Relaxed crystal structures

Hf3CS2 (P63/mmc), relaxed in r2SCAN:
{"group": "P6_3/mmc", "cell": {"a": 3.383, "c": 18.887}, "sites": [["Hf", "4f", "1/3", "2/3", 0.0633], ["Hf", "2c", "1/3", "2/3", 0.25], ["S", "4f", "2/3", "1/3", 0.1601], ["C", "2a", 0, 0, 0]]}

HfTaCP (P63mc), relaxed in r2SCAN:
{"group": "P6_3mc", "cell": {"a": 3.331, "c": 11.801}, "sites": [["C", "2a", 0, 0, 0], ["Hf", "2b", "1/3", "2/3", 0.1048], ["P", "2b", "2/3", "1/3", 0.2593], ["Ta", "2b", "1/3", "2/3", 0.4008]]}

HfTaCAs (P63mc), relaxed in r2SCAN:
{"group": "P6_3mc", "cell": {"a": 3.365, "c": 12.13}, "sites": [["C", "2a", 0, 0, 0], ["Hf", "2b", "1/3", "2/3", 0.1005], ["As", "2b", "2/3", "1/3", 0.2595], ["Ta", "2b", "1/3", "2/3", 0.4062]]}

Hf2TaC2P (P63mc), relaxed in r2SCAN:
{"group": "P6_3mc", "cell": {"a": 3.324, "c": 17.091}, "sites": [["Hf", "2a", 0, 0, 0], ["C", "2b", "2/3", "1/3", 0.0814], ["Hf", "2b", "1/3", "2/3", 0.1495], ["P", "2a", 0, 0, 0.2577], ["Ta", "2b", "1/3", "2/3", 0.3565], ["C", "2b", "2/3", "1/3", 0.422]]}

HfTaCP (R3m), relaxed in r2SCAN:
{"group": "R3m", "cell": {"a": 3.309, "c": 17.88}, "sites": [["Hf", "3a", 0, 0, 0], ["C", "3a", 0, 0, 0.4002], ["Ta", "3a", 0, 0, 0.804], ["P", "3a", 0, 0, 0.5634]]}

HfTaCP (R3m), relaxed in r2SCAN:
{"group": "R3m", "cell": {"a": 3.321, "c": 71.146}, "sites": [["Hf", "3a", 0, 0, 0], ["C", "3a", 0, 0, 0.6834], ["Ta", "3a", 0, 0, 0.3677], ["P", "3a", 0, 0, 0.7243], ["Hf", "3a", 0, 0, 0.417], ["C", "3a", 0, 0, 0.1003], ["Ta", "3a", 0, 0, 0.7847], ["P", "3a", 0, 0, 0.1412], ["Hf", "3a", 0, 0, 0.8337], ["C", "3a", 0, 0, 0.5178], ["Ta", "3a", 0, 0, 0.201], ["P", "3a", 0, 0, 0.8912], ["Hf", "3a", 0, 0, 0.2502], ["C", "3a", 0, 0, 0.6009], ["Ta", "3a", 0, 0, 0.9507], ["P", "3a", 0, 0, 0.3076]]}

Hf2Ta2C2AsP (P3m1), relaxed in r2SCAN:
{"group": "P3m1", "cell": {"a": 3.348, "c": 11.966}, "sites": [["C", "1a", 0, 0, 0], ["Hf", "1b", "1/3", "2/3", 0.1037], ["P", "1c", "2/3", "1/3", 0.2556], ["Ta", "1b", "1/3", "2/3", 0.3946], ["C", "1a", 0, 0, 0.4921], ["Hf", "1c", "2/3", "1/3", 0.5936], ["As", "1b", "1/3", "2/3", 0.7555], ["Ta", "1c", "2/3", "1/3", 0.9047]]}

HfTaCP (P-6m2), relaxed in PBEsol:
{"group": "P-6m2", "cell": {"a": 3.3, "c": 11.768}, "sites": [["P", "1e", "2/3", "1/3", 0], ["Hf", "2h", "1/3", "2/3", 0.1511], ["C", "2g", 0, 0, 0.2566], ["Ta", "2i", "2/3", "1/3", 0.3561], ["P", "1d", "1/3", "2/3", 0.5]]}

Hf2Ta2C2AsP (P-6m2), relaxed in PBEsol:
{"group": "P-6m2", "cell": {"a": 3.314, "c": 11.94}, "sites": [["As", "1e", "2/3", "1/3", 0], ["Hf", "2h", "1/3", "2/3", 0.1584], ["C", "2g", 0, 0, 0.2606], ["Ta", "2i", "2/3", "1/3", 0.3587], ["P", "1d", "1/3", "2/3", 0.5]]}

Hf2Ta2C2AsP (P-6m2), relaxed in r2SCAN:
{"group": "P-6m2", "cell": {"a": 3.348, "c": 11.938}, "sites": [["As", "1e", "2/3", "1/3", 0], ["Hf", "2h", "1/3", "2/3", 0.158], ["C", "2g", 0, 0, 0.2602], ["Ta", "2i", "2/3", "1/3", 0.3589], ["P", "1d", "1/3", "2/3", 0.5]]}

HfTaCAs (P-6m2), relaxed in PBEsol:
{"group": "P-6m2", "cell": {"a": 3.332, "c": 12.114}, "sites": [["As", "1e", "2/3", "1/3", 0], ["Hf", "2h", "1/3", "2/3", 0.1557], ["C", "2g", 0, 0, 0.2565], ["Ta", "2i", "2/3", "1/3", 0.3506], ["As", "1d", "1/3", "2/3", 0.5]]}

Hf2Ta2C2SbP (P-6m2), relaxed in PBEsol:
{"group": "P-6m2", "cell": {"a": 3.312, "c": 12.589}, "sites": [["Sb", "1e", "2/3", "1/3", 0], ["Hf", "2h", "1/3", "2/3", 0.1789], ["C", "2g", 0, 0, 0.2733], ["Ta", "2i", "2/3", "1/3", 0.3656], ["P", "1d", "1/3", "2/3", 0.5]]}

HfTaCP (Pnnm), relaxed in PBEsol:
{"group": "Pnnm", "cell": {"a": 5.708, "b": 11.749, "c": 3.309}, "sites": [["Hf", "4g", 0.3327, 0.104, 0], ["Ta", "4g", 0.3331, 0.3999, 0], ["P", "4g", 0.6681, 0.248, 0], ["C", "2a", 0, 0, 0], ["C", "2c", 0, 0.5, 0]]}

HfTaCP (Pm), relaxed in r2SCAN:
{"group": "Pm", "cell": {"a": 5.777, "b": 3.336, "c": 11.773, "beta": 90}, "sites": [["C", "1a", 0, 0, 0], ["C", "1b", 0.5084, 0.5, -0.0019], ["Hf", "1a", 0.3387, 0, 0.1041], ["Hf", "1b", 0.8364, 0.5, 0.1058], ["P", "1a", 0.6708, 0, 0.2597], ["P", "1b", 0.1713, 0.5, 0.2587], ["Ta", "1a", 0.3351, 0, 0.4014], ["Ta", "1b", 0.8402, 0.5, 0.4022], ["C", "1a", 0.0065, 0, 0.5007], ["C", "1b", 0.502, 0.5, 0.4986], ["Hf", "1a", 0.6705, 0, 0.6022], ["Ta", "1b", 0.1726, 0.5, 0.5988], ["P", "1a", 0.3367, 0, 0.7472], ["P", "1b", 0.8368, 0.5, 0.7507], ["Ta", "1a", 0.6728, 0, 0.8977], ["Hf", "1b", 0.1704, 0.5, 0.8949]]}

Hf2Ta2C2AsP (Pm), relaxed in r2SCAN:
{"group": "Pm", "cell": {"a": 5.796, "b": 3.352, "c": 11.939, "beta": 90.05}, "sites": [["C", "1a", 0, 0, 0], ["C", "1b", 0.4999, 0.5, 0], ["Hf", "1a", 0.3331, 0, 0.1036], ["Ta", "1b", 0.8343, 0.5, 0.0981], ["P", "1a", 0.672, 0, 0.2465], ["P", "1b", 0.1614, 0.5, 0.2484], ["Ta", "1a", 0.3341, 0, 0.3872], ["Ta", "1b", 0.8326, 0.5, 0.3883], ["C", "1a", -0.0003, 0, 0.4857], ["C", "1b", 0.5, 0.5, 0.4859], ["Hf", "1a", 0.6667, 0, 0.5885], ["Hf", "1b", 0.1664, 0.5, 0.5866], ["As", "1a", 0.3275, 0, 0.7492], ["As", "1b", 0.8387, 0.5, 0.7467], ["Hf", "1a", 0.6666, 0, 0.8984], ["Ta", "1b", 0.1664, 0.5, 0.9043]]}

Hf2Ta2C2AsP (R3m), relaxed in r2SCAN:
{"group": "R3m", "cell": {"a": 3.325, "c": 36.261}, "sites": [["Hf", "3a", 0, 0, 0], ["C", "3a", 0, 0, 0.699], ["Ta", "3a", 0, 0, 0.4005], ["P", "3a", 0, 0, 0.7794], ["Hf", "3a", 0, 0, 0.4969], ["C", "3a", 0, 0, 0.1966], ["Ta", "3a", 0, 0, 0.8972], ["As", "3a", 0, 0, 0.2795]]}

Hf2Ta2C2AsP (P63mc), relaxed in r2SCAN:
{"group": "P6_3mc", "cell": {"a": 3.35, "c": 23.887}, "sites": [["Ta", "2a", 0, 0, 0], ["C", "2b", "2/3", "1/3", 0.0528], ["Hf", "2b", "1/3", "2/3", 0.1021], ["As", "2a", 0, 0, 0.1827], ["Ta", "2b", "1/3", "2/3", 0.2549], ["P", "2a", 0, 0, 0.3209], ["Hf", "2b", "1/3", "2/3", 0.3976], ["C", "2b", "2/3", "1/3", 0.4472]]}
